Relaxed point defects in Pr3Th5As8 (R-3m)

Each is one defect in a periodic cell, named by the atoms that it adds and removes. Nearby atoms may have rearranged, and its site needn't be the most stable one. Unless it was free, the lattice is the bulk crystal's, which may come from another functional.

One interstitial O atom (As32OPr12Th20), relaxed in r2SCAN with the lattice free:
65
Lattice="8.5488 4.9356 -6.9814 8.5488 -4.9356 6.9814 0 -9.8712 -6.9814" pbc="T T T"
Pr 6.422 -3.718 -10.447
Th 12.808 -7.405 -10.277
As 4.259 -4.96 -8.691
As 8.584 -4.967 -8.673
As 6.416 -1.225 -8.691
As 10.649 -1.201 -8.723
As 8.553 2.43 -8.723
O 12.808 -7.405 -7.898
Th 12.808 -9.662 -7.074
Th 10.854 -6.277 -7.074
Th 14.762 -6.277 -7.074
Th 4.259 -9.879 -6.969
Th 6.42 -6.18 -7.002
Th 8.553 -2.486 -7.002
Th 10.675 1.235 -6.969
As 4.259 -7.382 -5.307
As 8.591 -7.378 -5.318
As 10.675 -3.767 -5.318
As 6.427 -3.721 -5.282
As 8.514 -0.013 -5.307
As 12.808 -7.405 -5.021
Pr 10.645 -8.654 -3.466
Pr 2.09 -8.6 -3.533
Pr 6.428 -8.6 -3.533
Pr 4.259 -4.92 -3.507
Th 8.551 -4.948 -3.518
Pr 12.808 -4.908 -3.466
Th 17.064 -4.948 -3.518
Pr 10.652 -1.283 -3.533
Pr 6.381 -1.245 -3.507
Pr 8.483 2.474 -3.533
As 4.259 -9.627 -1.825
As 10.457 1.109 -1.825
As 8.483 -9.903 -1.692
As 10.651 -6.16 -1.71
As 6.418 -6.136 -1.742
As 4.259 -2.47 -1.694
As 8.514 -2.506 -1.742
As 12.808 -2.411 -1.692
As 2.163 1.233 -1.742
As 6.355 1.233 -1.742
Th 10.647 -11.116 -0.021
Th 4.259 -7.352 -0.01
Th 8.514 -7.421 -0.021
Th 12.808 -7.405 0.002
Th 6.391 -3.701 0.013
Th 10.675 -3.679 -0.021
Th 14.941 -3.679 -0.021
Th 0.031 -0.029 -0.01
Th 8.487 -0.029 -0.01
As 8.476 -12.313 1.664
As 6.392 -8.702 1.664
As 10.64 -8.657 1.699
As 8.553 -4.949 1.674
As 12.808 -4.902 1.699
As 10.723 -1.2 1.664
As 14.893 -1.2 1.664
As 4.259 -4.883 1.763
As 2.169 -1.263 1.763
As 6.349 -1.263 1.763
Pr 6.415 -6.219 3.449
Pr 8.584 -2.462 3.449
Pr 10.686 -6.18 3.474
Th 12.808 -2.449 3.464
As 6.61 -3.827 5.157
